Relaxed surfaces of Ti3Cu4Ga4 (Immm)

Miller indices refer to the conventional cell with roughly a = 12.8 Å, b = 6.3 Å, c = 4.0 Å. A slab's termination, or an adsorbate's site, needn't be the most stable one. Unless it was free, the lattice is the bulk crystal's, which may come from another functional.

A (121) slab (20 Cu, 20 Ga and 15 Ti atoms), relaxed in r2SCAN:
55
Lattice="7.4124 0 0 -2.622 8.8643 0 0 0 25.7505" pbc="T T F"
Ga -0.071 5.758 7.394
Cu -0.575 3.467 7.618
Ga 3.758 6.882 7.671
Cu 1.48 7.493 7.781
Cu 3.241 1.043 7.864
Ti 5.947 0.577 8.07
Ga 1.048 1.882 8.212
Ga 4.559 2.969 8.249
Ti 2.205 4.475 8.312
Cu 5.261 5.304 8.516
Ti -1.346 8.014 8.52
Cu 0.447 6.298 9.774
Ga 1.098 8.64 9.829
Ti -0.351 3.514 10.247
Ga -0.004 0.773 10.295
Cu 5.163 1.616 10.3
Cu 4.24 4.112 10.429
Ti 3.383 7.246 10.405
Ti 2.336 2.147 10.783
Ga 2.039 4.909 10.832
Ga -1.678 5.972 10.838
Cu -0.882 8.243 11.133
Cu 4.036 0.361 12.165
Ga 4.714 2.682 12.335
Ti 0.687 6.48 12.606
Ga 0.987 3.693 12.716
Cu -1.235 4.528 12.742
Ti -0.337 1.339 12.875
Cu -2.062 7.014 13.008
Ga 3.128 7.849 13.034
Ti 3.428 5.062 13.144
Ga -0.599 8.86 13.415
Cu 2.702 2.317 13.585
Cu 4.998 3.299 14.617
Ga -1.618 5.57 14.913
Ga 2.077 6.633 14.919
Ti 4.401 0.531 14.968
Ti 0.733 4.296 15.346
Cu -0.125 7.43 15.321
Cu 1.575 1.061 15.451
Ga 6.741 1.905 15.455
Ti 4.467 8.028 15.503
Ga 3.018 2.902 15.922
Cu 3.669 5.244 15.976
Ti 5.462 3.528 17.231
Cu -1.146 6.238 17.234
Ti 1.91 7.067 17.439
Ga 5.69 0.796 17.539
Ga -0.443 8.573 17.501
Ti 0.791 2.101 17.681
Cu 3.496 1.635 17.886
Cu 2.636 4.049 17.969
Ga 0.358 4.66 18.08
Cu 4.691 8.075 18.133
Ga 4.186 5.784 18.357

A (411) slab (32 Cu, 32 Ga and 24 Ti atoms), relaxed in r2SCAN:
88
Lattice="7.4675 0 0 0.3515 9.2373 0 0 0 32.7041" pbc="T T F"
Ga 1.278 2.714 7.765
Cu 5.605 1.339 8.195
Ga 2.179 7.336 8.193
Cu 0.355 8.925 8.214
Ga 3.906 3.121 8.419
Ti 4.296 5.759 8.351
Cu 7.12 6.517 8.392
Ga 5.359 8.242 8.37
Ti 2.721 0.666 8.597
Cu 1.701 4.998 8.565
Ti 6.485 3.841 8.757
Ga 0.099 1.414 9.873
Cu 3.806 8.094 10.327
Cu 5.648 6.486 10.393
Ti 4.823 1.307 10.573
Ti 2.128 3.248 10.576
Cu 4.721 4.171 10.626
Ga 0.269 5.338 10.572
Ga 2.988 5.924 10.721
Ti 0.736 7.984 10.739
Ga 2.192 0.676 11.197
Cu 6.912 3.222 11.288
Ga 5.72 8.212 12.085
Cu 1.501 5.941 12.589
Cu 3.338 4.417 12.711
Ti 7.403 1.053 12.761
Ga 5.106 2.914 12.78
Ti 6.042 5.553 12.949
Ti 3.009 8.096 13.042
Cu 2.713 2.01 13.056
Ga 0.997 3.687 13.148
Cu 4.735 0.726 13.49
Ga 0.302 7.682 13.487
Ga 3.657 5.881 14.508
Cu 6.624 3.5 14.598
Ga 2.963 0.653 15.088
Cu 1.127 2.183 15.118
Ti 5.582 7.905 15.059
Ga 6.267 1.286 15.328
Ti 3.926 3.253 15.329
Ti 0.942 5.706 15.28
Cu 0.971 8.965 15.332
Ga 5.766 5.285 15.797
Cu 2.968 7.677 15.813
Cu 4.5 1.201 16.891
Ga 1.702 3.593 16.907
Ti 6.525 3.172 17.424
Ti 3.541 5.625 17.375
Ga 1.2 7.591 17.377
Cu 6.848 9.15 17.373
Ti 1.885 0.972 17.645
Cu 6.341 6.694 17.586
Ga 4.505 8.225 17.616
Cu 0.844 5.378 18.106
Ga 3.811 2.997 18.197
Ga 7.165 1.195 19.217
Cu 2.733 8.152 19.214
Ga 6.471 5.19 19.556
Cu 4.754 6.868 19.649
Ti 4.458 0.782 19.662
Ti 1.426 3.325 19.755
Ga 2.361 5.964 19.924
Ti 7.532 7.825 19.943
Cu 4.129 4.461 19.993
Cu 5.967 2.937 20.115
Ga 1.747 0.666 20.619
Cu 0.556 5.655 21.416
Ga 5.276 8.202 21.507
Ti 6.732 0.893 21.965
Ga 4.48 2.954 21.983
Ga 7.199 3.539 22.132
Cu 2.746 4.707 22.078
Ti 5.339 5.63 22.128
Ti 2.645 7.571 22.131
Cu 1.82 2.391 22.311
Cu 3.662 0.783 22.377
Ga 7.368 7.464 22.831
Ti 0.982 5.037 23.947
Cu 5.767 3.88 24.139
Ti 4.746 8.212 24.107
Ga 2.108 0.636 24.334
Cu 0.348 2.36 24.312
Ga 3.561 5.756 24.285
Ti 3.171 3.118 24.354
Ga 5.289 1.542 24.511
Cu 1.862 7.539 24.509
Cu 7.464 9.19 24.49
Ga 6.19 6.164 24.939

A (510) slab (20 Cu, 20 Ga and 15 Ti atoms), relaxed in r2SCAN with the first 15 atoms held:
55
Lattice="3.9056 0 0 1.9528 17.1521 0 0 0 25.7165" pbc="T T F"
Ga 1.953 4.737 11.2
Cu 1.953 10.864 11.238
Cu 1.953 0.945 12.102
Ga 1.953 7.072 12.14
Ti 3.906 12.39 12.604
Cu 1.953 14.436 12.675
Ga 3.906 15.785 12.692
Ti 3.906 8.857 12.858
Ga 3.906 1.929 13.025
Cu 1.953 3.278 13.041
Ti 3.906 5.324 13.113
Ga 1.953 10.641 13.576
Cu 1.953 16.769 13.614
Cu 1.953 6.849 14.478
Ga 1.953 12.977 14.516
Cu 3.906 10.126 7.318
Ga 1.953 8.694 7.372
Ga 3.906 12.732 7.367
Ti 3.906 1.212 8.192
Ga 3.906 4.714 8.225
Cu 3.906 7.731 8.295
Ti 1.953 14.417 8.295
Ga 3.906 16.359 8.408
Ti 1.953 11.317 8.471
Cu 1.953 6.16 8.616
Cu 1.953 3.538 8.827
Ga 1.953 1.335 9.82
Cu 3.906 12.231 9.864
Cu 1.953 8.356 10.043
Ga 3.906 9.793 10.068
Cu 3.906 14.761 10.402
Ti 3.906 6.518 10.484
Ti 3.906 2.963 10.67
Ga 1.953 13.276 10.686
Ti 1.953 16.721 10.678
Ti 1.953 0.993 15.038
Ga 1.953 4.437 15.031
Ti 3.906 14.751 15.046
Ti 3.906 11.196 15.232
Cu 3.906 2.952 15.314
Ga 3.906 7.921 15.648
Cu 1.953 9.358 15.674
Cu 3.906 5.483 15.853
Ga 1.953 16.379 15.897
Cu 1.953 14.176 16.889
Cu 1.953 11.553 17.1
Ti 1.953 6.397 17.246
Ga 3.906 1.355 17.309
Ti 1.953 3.297 17.421
Cu 3.906 9.982 17.421
Ga 3.906 12.999 17.492
Ti 3.906 16.501 17.525
Ga 3.906 4.982 18.349
Ga 1.953 9.02 18.345
Cu 3.906 7.588 18.398

A (010) slab (16 Cu, 16 Ga and 12 Ti atoms), relaxed in r2SCAN:
44
Lattice="3.9056 0 0 0 12.8067 0 0 0 26.7647" pbc="T T F"
Ga 1.953 0 7.584
Cu 0 5.177 7.594
Cu 0 7.63 7.594
Ga 1.953 3.608 8.238
Ga 1.953 9.199 8.238
Ti 1.953 6.403 8.807
Ti 0 1.469 8.876
Ti 0 11.338 8.876
Cu 0 4.106 9.766
Cu 0 8.7 9.766
Ga 1.953 0 10.13
Cu 1.953 2.417 10.419
Cu 1.953 10.39 10.419
Ga 0 6.403 10.585
Ga 0 2.753 11.756
Ti 1.953 4.864 11.847
Ti 1.953 7.943 11.847
Ga 0 10.054 11.756
Ti 0 0 11.928
Cu 1.953 2.272 13.031
Cu 1.953 10.534 13.031
Ga 0 6.403 13.059
Ga 1.953 0 13.705
Cu 0 4.131 13.734
Cu 0 8.676 13.734
Ti 1.953 6.403 14.837
Ti 0 1.539 14.918
Ti 0 11.267 14.918
Ga 1.953 3.65 15.008
Ga 1.953 9.156 15.008
Ga 1.953 0 16.179
Cu 0 3.986 16.346
Cu 0 8.82 16.346
Ga 0 6.403 16.635
Cu 1.953 2.297 16.998
Cu 1.953 10.51 16.998
Ti 1.953 4.934 17.889
Ti 1.953 7.873 17.889
Ti 0 0 17.958
Ga 0 2.795 18.526
Ga 0 10.011 18.526
Cu 1.953 1.227 19.171
Ga 0 6.403 19.181
Cu 1.953 11.58 19.171

A (211) slab (16 Cu, 16 Ga and 12 Ti atoms), relaxed in r2SCAN with the first 16 atoms held:
44
Lattice="7.4124 0 0 1.7037 7.2706 0 0 0 26.0758" pbc="T T F"
Ga 1.676 6.589 10.984
Ga 1.62 2.767 11.409
Cu 6.988 1.561 11.652
Ti 6.698 4.363 11.913
Ga 5.381 6.823 12.089
Cu 2.068 4.812 12.527
Ti 3.988 2.212 12.673
Cu 7.612 6.883 12.819
Ga 4.3 4.872 13.257
Ti 1.279 0.061 13.433
Cu 0.988 2.864 13.694
Ga 6.356 1.658 13.937
Ga 8.004 5.106 14.362
Cu 5.96 3.9 14.605
Ti 5.669 6.703 14.867
Ga 2.648 1.892 15.042
Ti 5.119 1.777 7.82
Ga 4.013 4.209 7.898
Cu 5.596 6.186 7.908
Ga 2.611 0.936 7.957
Ga 8.201 6.605 8.074
Cu 3.078 6.326 8.613
Ga 6.632 4.215 8.839
Ti 7.632 1.68 9.155
Cu 3.104 2.601 9.537
Cu 1.504 4.548 9.593
Ti 4.841 0.067 9.935
Ga 5.333 2.643 10.357
Cu 2.121 0.518 10.588
Ti 4.044 4.981 10.626
Cu 8.309 7.147 15.604
Ti 2.965 4.508 15.709
Cu 4.89 1.839 15.805
Ti 7.69 2.415 16.141
Ga 3.264 7.197 16.079
Cu 7.234 5.133 16.693
Ga 5.411 3.649 17.267
Cu 4.771 6.038 17.51
Ti 2.845 1.732 17.637
Ga 5.082 0.14 17.694
Ti 1.864 6.227 17.963
Cu 6.914 1.593 18.309
Ga 1.041 3.667 18.295
Cu 3.366 4.214 18.371

A (111) slab (28 Cu, 28 Ga and 21 Ti atoms), relaxed in r2SCAN with the first 29 atoms held:
77
Lattice="7.4675 0 0 2.0426 13.2323 0 0 0 26.0286" pbc="T T F"
Ga 2.446 8.125 10.908
Cu 3.014 5.858 11.138
Ti 4.085 3.18 11.154
Ti 5.107 8.291 11.545
Cu 3.466 12.562 11.476
Cu 6.747 4.02 11.615
Ti 4.085 0.17 11.937
Cu 7.2 10.724 11.953
Ga 5.107 5.638 12.235
Ga 7.767 8.457 12.183
Ga 6.18 1.928 12.519
Ga 1.373 4.746 12.467
Cu 8.79 12.893 12.749
Ti 2.394 10.214 12.765
Cu 7.2 6.364 13.087
Ti 1.373 2.094 13.156
Cu 5.056 11.055 13.226
Ti 2.394 7.205 13.548
Cu 3.466 4.527 13.564
Ga 4.034 2.259 13.794
Ga 3.415 12.673 13.846
Ga 4.488 8.963 14.13
Ga 7.149 11.781 14.078
Ti 6.128 4.017 14.376
Cu 5.056 6.695 14.36
Cu 3.466 0.167 14.697
Cu 1.322 4.858 14.837
Ti 7.149 9.128 14.767
Ti 6.128 1.008 15.158
Ga 2.624 9.26 7.937
Ga 6.385 0.248 7.995
Ga 8.385 7.451 8.066
Cu 8.715 11.141 8.096
Ga 3.603 0.831 8.171
Ti 1.27 2.217 8.176
Cu 1.459 5.117 8.264
Ga 3.493 3.984 8.516
Cu 5.334 2.365 8.657
Ti 3.387 6.829 8.76
Cu 4.872 9.542 8.797
Ti 3.467 12.614 8.849
Ga 5.957 7.454 8.9
Cu 6.489 11.883 8.91
Ga 6.977 3.997 9.082
Ti 7.516 9.429 9.705
Cu 5.176 5.335 9.835
Cu 2.871 10.374 10.123
Ti 7.193 1.467 10.281
Cu 1.586 3.681 10.367
Ga 2.308 1.369 10.509
Ti 7.77 6.309 10.479
Ga 8.567 12.051 10.456
Ga 5.153 10.984 10.709
Ga 2.369 9.299 15.307
Cu 9.179 11.645 15.32
Ga 0.698 2.75 15.649
Ga 7 6.401 15.562
Ga 3.458 5.526 15.753
Ti 4.409 11.155 15.873
Cu 1.324 0.461 15.951
Cu 1.657 7.187 16.125
Ti 3.357 2.92 16.307
Cu 6.957 11.856 16.537
Ti 4.474 7.836 16.688
Cu 5.513 5.342 17.14
Ga 6.166 3.02 17.246
Ga 3.435 0.432 17.265
Ti 0.842 4.871 17.399
Ti 8.452 9.878 17.365
Cu 7.074 7.662 17.601
Ga 5.893 9.827 17.56
Cu 5.92 0.621 17.717
Ga 2.363 12.278 17.727
Cu 3.406 9.858 17.92
Ti 1.084 1.803 18.025
Cu 3.243 5.632 18.116
Ga 2.08 7.687 18.494

A (611) slab (24 Cu, 24 Ga and 18 Ti atoms), relaxed in r2SCAN with the first 27 atoms held:
66
Lattice="7.4675 0 0 2.3942 11.8631 0 0 0 25.3486" pbc="T T F"
Cu 3.114 4.489 10.811
Ga 1.021 3.378 10.944
Cu 4.805 0.662 11.01
Ti 5.776 5.419 11.044
Ga 5.725 8.214 11.099
Ti 3.064 7.66 11.454
Ga 7.871 7.106 11.81
Cu 6.396 2.794 11.898
Ti 7.819 9.9 11.865
Ga 2.712 0.078 11.965
Cu 3.014 10.83 12.097
Cu 1.072 1.687 12.608
Ga 6.446 0.576 12.74
Ti 3.734 2.617 12.841
Cu 5.157 9.723 12.807
Ga 3.682 5.412 12.896
Ti 1.021 4.857 13.251
Ga 5.828 4.303 13.606
Ti 5.776 7.098 13.661
Cu 6.747 11.855 13.695
Ga 3.064 9.139 13.762
Cu 8.438 8.028 13.894
Cu 8.891 10.748 14.405
Ga 6.798 9.637 14.537
Cu 3.114 6.921 14.604
Ti 4.085 11.678 14.637
Ga 1.64 2.609 14.692
Ga 7.449 1.845 7.441
Ga 4.491 9.66 7.398
Cu 8.762 6.454 7.675
Ti 2.311 11.13 7.672
Ga 2.217 0.694 8.016
Ti 4.939 1.373 8.14
Cu 4.708 4.217 8.189
Cu 2.68 8.338 8.189
Ga 6.541 5.924 8.372
Ti 2.172 3.469 8.466
Ga 3.333 6.049 8.911
Cu 5.062 7.786 8.872
Cu 6.939 3.569 9.034
Ti 7.743 8.243 9.317
Ga 7.707 10.919 9.251
Ti 5.159 10.516 9.811
Cu 8.472 5.597 10.006
Ga 2.472 9.869 10.001
Ti 7.468 0.814 10.095
Cu 2.664 1.703 10.23
Ga 4.799 2.937 10.184
Ti 6.495 2.142 14.978
Ga 3.847 1.612 15.275
Ti 3.596 4.31 15.314
Cu 6.831 5.222 15.539
Cu 4.71 8.903 15.664
Cu 6.983 7.727 16.045
Ga 1.435 6.327 16.221
Ti 1.991 9.037 16.207
Ga 4.847 6.504 16.333
Cu 1.208 3.933 16.639
Ti 6.484 11.209 16.584
Ga 9.279 11.774 16.718
Ti 2.032 1.349 17.124
Cu 5.417 4.088 17.17
Cu 4.974 1.654 17.324
Ga 4.025 10.61 17.277
Cu 3.178 5.05 17.581
Ga 7.173 2.445 17.76

A (312) slab (28 Cu, 28 Ga and 21 Ti atoms), relaxed in r2SCAN with the first 25 atoms held:
77
Lattice="7.4124 0 0 -2.9761 12.5545 0 0 0 26.1873" pbc="T T F"
Ti -1.633 12.08 11.151
Ti 3.07 9.811 11.383
Ti 0.361 7.541 11.615
Ga 0.026 1.875 11.9
Cu 3.338 3.93 11.948
Cu 1.15 12.372 11.853
Ga 5.382 5.159 11.995
Ga -1.975 8.974 12.481
Cu 0.07 10.203 12.529
Cu 2.258 1.761 12.624
Ga 3.381 12.258 12.577
Ti 3.047 6.592 12.861
Ti 0.337 4.323 13.094
Ti 5.04 2.053 13.326
Cu -1.583 6.884 13.564
Ga 1.73 8.941 13.611
Cu -2.371 10.996 13.658
Ga -0.327 12.226 13.706
Ga 2.705 3.486 14.192
Cu 4.75 4.715 14.24
Ga 0.649 6.77 14.287
Cu 3.962 8.828 14.334
Ti 0.314 1.104 14.572
Ti 2.041 11.389 14.804
Ti -0.668 9.12 15.036
Ga 5.147 0.237 7.347
Ga 2.874 3.905 7.513
Cu 4.484 5.978 7.512
Cu 6.925 1.903 7.83
Ti -0.506 10.427 8.015
Ga -0.984 4.212 8.234
Ti 1.42 5.91 8.426
Cu 2.142 10.662 8.4
Ga 1.254 0.42 8.497
Cu 4.629 2.49 8.456
Ga -1.054 7.402 8.52
Ti 3.834 8.435 8.467
Cu 1.124 8.519 8.889
Ga 4.438 10.883 9.021
Cu 3.518 0.11 9.137
Ti 1.292 2.958 9.589
Ti 3.989 4.964 9.66
Ti 6.152 0.525 9.958
Cu -0.592 5.522 10.163
Cu -1.431 9.372 10.158
Ga 0.702 10.524 10.31
Ga 2.667 7.339 10.361
Cu 5.92 3.203 10.614
Ga 3.748 1.953 10.666
Cu 5.023 7.253 10.802
Ga 1.606 5.201 10.988
Ga 6.481 3.445 15.2
Cu 3.064 1.392 15.385
Ga 4.339 6.693 15.522
Cu 2.167 5.442 15.574
Ga 5.42 1.306 15.826
Ga 4.409 10.675 15.877
Cu 1.267 3.123 16.025
Cu -0.871 11.828 16.029
Ti 1.935 8.12 16.229
Ti 4.098 3.681 16.527
Ti -0.617 5.687 16.598
Cu 4.57 8.535 17.051
Ga 0.673 10.317 17.167
Cu 6.963 0.126 17.298
Ti 4.253 0.21 17.72
Ga 1.729 1.244 17.668
Cu 3.458 6.155 17.732
Ga -0.579 8.225 17.691
Ti 6.667 2.735 17.761
Cu 2.969 10.537 17.788
Ga 1.659 4.433 17.953
Ti -1.796 10.773 18.173
Cu 1.163 6.742 18.357
Cu 3.603 2.667 18.676
Ga 5.213 4.741 18.675
Ga 2.94 8.408 18.84

A (110) slab (16 Cu, 16 Ga and 12 Ti atoms), relaxed in r2SCAN with the first 14 atoms held:
44
Lattice="7.4124 0 0 -2.0578 7.5352 0 0 0 26.0994" pbc="T T F"
Ga 0.026 2.031 11.327
Ga -1.003 5.799 11.327
Ga 3.734 1.02 11.83
Ga 2.705 4.787 11.83
Cu 5.779 1.578 12.926
Cu 4.75 5.346 12.926
Ti 1.366 0.373 13.05
Ti 0.337 4.141 13.05
Cu 3.338 2.936 13.173
Cu 2.309 6.703 13.173
Ga 5.382 3.494 14.27
Ga 4.353 7.262 14.27
Ga 1.678 2.482 14.772
Ga 0.649 6.25 14.772
Cu 0.594 1.471 7.561
Cu -0.855 6.578 7.552
Ti 4.007 7.186 8.039
Ga 1.432 6.47 8.374
Ga 2.49 2.718 8.463
Ga 6.2 2.058 9.022
Ga 5.334 5.161 9.03
Cu 4.056 1.062 9.434
Cu 2.98 4.915 9.394
Ti 1.362 0.369 9.654
Ti 0.399 4.165 9.686
Cu 2.31 2.653 10.871
Cu 1.269 6.422 10.854
Ti 4.044 7.169 10.876
Ti 5.084 3.413 11.045
Ti 4.032 1.101 15.054
Cu 6.806 1.861 15.229
Ti 3.014 4.88 15.224
Cu 5.789 5.627 15.245
Ti 1.305 0.349 16.414
Ti 0.342 4.145 16.445
Cu 5.06 3.452 16.666
Cu 4.079 7.134 16.705
Ga 2.916 2.456 17.077
Ga 1.724 6.888 17.069
Ga 6.626 1.796 17.637
Ga 5.626 5.579 17.726
Ti 3.052 4.863 18.06
Cu 1.11 3.043 18.539
Cu 0.5 5.471 18.548

A (701) slab (28 Cu, 28 Ga and 21 Ti atoms), relaxed in r2SCAN with the first 29 atoms held:
77
Lattice="6.3648 0 0 -3.1824 15.095 0 0 0 26.2973" pbc="T T F"
Cu 1.925 2.724 11.047
Cu 4.44 2.724 11.047
Ti 0 0.66 11.243
Ti 0 11.558 11.492
Ti 3.182 7.362 11.741
Cu 1.257 5.298 11.937
Cu 5.107 5.298 11.937
Ga 3.182 1.163 12.317
Ga 0 3.322 12.323
Ga -1.924 9.79 12.32
Ga 1.924 9.79 12.32
Cu -1.257 14.282 12.703
Cu 1.257 14.282 12.703
Ti 3.182 12.218 12.9
Ti 0 8.021 13.149
Ti 3.182 3.825 13.397
Cu 1.257 1.761 13.594
Cu 5.107 1.761 13.594
Ga 1.924 6.253 13.977
Ga 4.441 6.253 13.977
Ga 0 12.721 13.974
Ga 3.182 14.88 13.98
Cu -1.257 10.745 14.36
Cu 1.257 10.745 14.36
Ti 3.182 8.681 14.557
Ti 0 4.485 14.805
Ti 3.182 0.288 15.054
Cu -1.925 13.319 15.251
Cu 1.925 13.319 15.251
Ga -0.319 5.453 7.584
Cu 4.186 9.559 7.83
Cu 3.513 11.923 7.792
Cu 1.807 10.118 8.005
Ti 0.088 7.982 8.092
Ga -0.896 13.246 8.116
Ti 3.273 3.483 8.543
Cu 1.281 12.459 8.638
Ti 3.144 14.459 8.653
Ga 1.35 1.651 8.918
Ga 5.125 1.698 8.885
Cu 1.808 5.78 8.867
Ga 2.735 8.014 8.881
Ga -0.388 10.68 8.853
Cu 4.396 6.285 9.221
Ti -0.015 4.021 9.712
Ti 0.092 15.077 9.859
Ti 3.169 10.827 10.118
Cu -1.454 8.737 10.172
Cu 1.002 9.08 10.301
Ga 0.085 6.81 10.517
Ga -1.852 13.268 10.626
Ga 3.161 4.81 10.682
Ga 1.98 13.284 10.718
Ga 4.385 2.758 15.58
Ga 3.203 11.233 15.615
Ga 1.852 2.775 15.671
Ga -0.085 9.233 15.781
Cu -1.002 6.963 15.996
Cu 1.454 7.306 16.125
Ti 3.196 5.216 16.18
Ti -0.092 0.966 16.439
Ti 0.015 12.021 16.586
Cu 1.969 9.758 17.076
Ga 0.388 5.363 17.444
Ga 3.629 8.028 17.416
Cu -1.808 10.263 17.43
Ga 1.24 14.345 17.412
Ga -1.35 14.392 17.379
Ti 3.221 1.584 17.645
Cu 5.084 3.584 17.659
Ti 3.092 12.56 17.755
Ga 0.896 2.796 18.181
Ti -0.088 8.061 18.205
Cu 4.558 5.925 18.293
Cu 2.851 4.12 18.505
Cu 2.179 6.483 18.468
Ga 0.319 10.59 18.714

A (521) slab (24 Cu, 24 Ga and 18 Ti atoms), relaxed in r2SCAN with the first 25 atoms held:
66
Lattice="9.244 0 0 -2.7591 9.6908 0 0 0 25.1463" pbc="T T F"
Cu 5.279 8.006 10.689
Ga 2.623 5.158 10.904
Ga -1.176 4.387 10.965
Cu -0.033 2.313 11.117
Ti 3.198 2.485 11.089
Cu 6.429 2.656 11.061
Ga 7.572 0.582 11.214
Ga 1.014 9.502 11.275
Cu -1.642 6.654 11.49
Ti -1.734 9.467 11.788
Ti 2.896 7.637 12.168
Cu 5.563 0.758 12.466
Ga 5.593 6.831 12.742
Ga 0.148 7.601 12.681
Cu 3.954 5.1 12.838
Cu 6.736 4.756 12.894
Ti 0.723 4.928 12.866
Ga 5.097 3.025 12.991
Ga 1.298 2.254 13.052
Cu 5.127 9.098 13.267
Ti 7.794 2.219 13.565
Ti 3.179 0.389 13.945
Cu 3.088 3.201 14.243
Ga 0.432 0.354 14.458
Ga 3.118 9.274 14.519
Cu 2.53 6.95 7.236
Ga 3.95 8.979 7.286
Ga 1.408 9.133 7.5
Ga 6.038 4.434 7.581
Ga 0.934 5.205 7.579
Cu -0.141 7.367 7.664
Ti 5.293 6.828 7.829
Cu 3.346 1.618 8.403
Ti 3.435 4.618 8.387
Cu -1.285 5.395 8.691
Ti 7.817 2.632 8.848
Cu 8.487 -0.001 8.862
Ga 1.06 1.649 9.05
Ga 5.177 2.763 9.107
Ga -1.989 7.687 9.32
Cu -0.304 9.348 9.287
Ga 3.339 7.145 9.533
Ti 5.66 0.184 9.568
Cu 0.883 4.047 9.65
Ti 0.656 6.898 10.125
Ti 5.383 5.251 10.396
Ti -1.681 7.284 14.517
Ga -1.078 4.677 14.747
Ga 2.709 5.755 14.658
Cu 1.207 7.658 14.722
Cu 4.655 7.365 15.012
Cu 5.356 1.876 15.198
Ti 5.436 4.664 15.252
Ti 0.706 2.92 15.673
Cu 0.693 5.618 16.115
Ti 7.757 0.413 16.156
Cu 1.372 9.627 16.35
Ga 3.202 2.175 16.448
Ga 7.262 2.944 16.388
Cu 1.578 0.342 16.525
Cu 2.892 4.583 16.722
Cu 6.554 8.034 16.672
Ti 2.587 7.341 16.802
Ga -0.15 7.81 16.907
Ti 7.52 5.526 17.085
Ga 4.934 6.283 17.3

A (611) slab (24 Cu, 24 Ga and 18 Ti atoms), relaxed in r2SCAN with the first 24 atoms held:
66
Lattice="7.4675 0 0 2.3942 11.8631 0 0 0 24.9697" pbc="T T F"
Cu 8.79 10.176 10.432
Cu 6.848 1.033 10.944
Cu 3.466 9.069 11.142
Ga 7.149 11.785 11.076
Ti 2.043 1.963 11.176
Ga 1.991 4.758 11.231
Ti 6.798 4.203 11.586
Ga 4.137 3.649 11.942
Ti 4.085 6.444 11.997
Cu 5.056 11.201 12.03
Ga 8.84 8.485 12.097
Cu 6.747 7.374 12.229
Cu 7.2 10.094 12.74
Cu 1.423 6.267 12.939
Ga 5.107 8.982 12.873
Ga 7.416 1.955 13.028
Ti 2.394 11.024 12.973
Ti 4.755 1.401 13.383
Ga 2.094 0.847 13.739
Ti 2.043 3.641 13.794
Cu 3.014 8.399 13.827
Ga 6.798 5.683 13.894
Cu 4.705 4.572 14.026
Cu 5.157 7.291 14.537
Cu 4.595 4.075 7.265
Ga 8.224 6.769 7.272
Ga 6.054 10.4 7.611
Ti 5.893 7.824 7.75
Cu 2.531 5.317 8.039
Cu 6.616 5.18 8.095
Ga 8.291 9.241 8.155
Ti 3.593 9.631 8.313
Ga 2.937 2.691 8.514
Ti 5.809 0.07 8.63
Ga 6.365 2.759 8.589
Cu 0.837 1.421 8.79
Cu 3.124 0.277 9.163
Cu 0.928 3.923 9.294
Ga 3.965 7.353 9.419
Ti 4.457 4.695 9.587
Ti 1.423 7.035 9.87
Ga 6.29 6.505 10.1
Cu 4.683 2.115 10.199
Ti 6.113 9.263 10.226
Ga 3.471 11.346 10.24
Ga 3.009 6.121 14.73
Ti 7.834 8.205 14.743
Cu 6.87 3.489 14.771
Ga 7.657 10.963 14.869
Ti 5.057 10.433 15.1
Ti 7.096 0.91 15.382
Ga 2.515 10.114 15.551
Cu 3.158 1.682 15.675
Cu 8.429 5.327 15.806
Cu 3.248 4.184 16.18
Ti 5.744 5.535 16.34
Ga 5.188 2.846 16.38
Ga 1.148 2.913 16.455
Ti 2.887 7.837 16.657
Ga 5.656 8.227 16.814
Cu 1.554 0.287 16.931
Cu 4.937 0.424 16.875
Ti 8.054 9.644 17.22
Ga 7.893 7.068 17.359
Cu 6.958 1.529 17.705
Ga 5.723 10.699 17.698
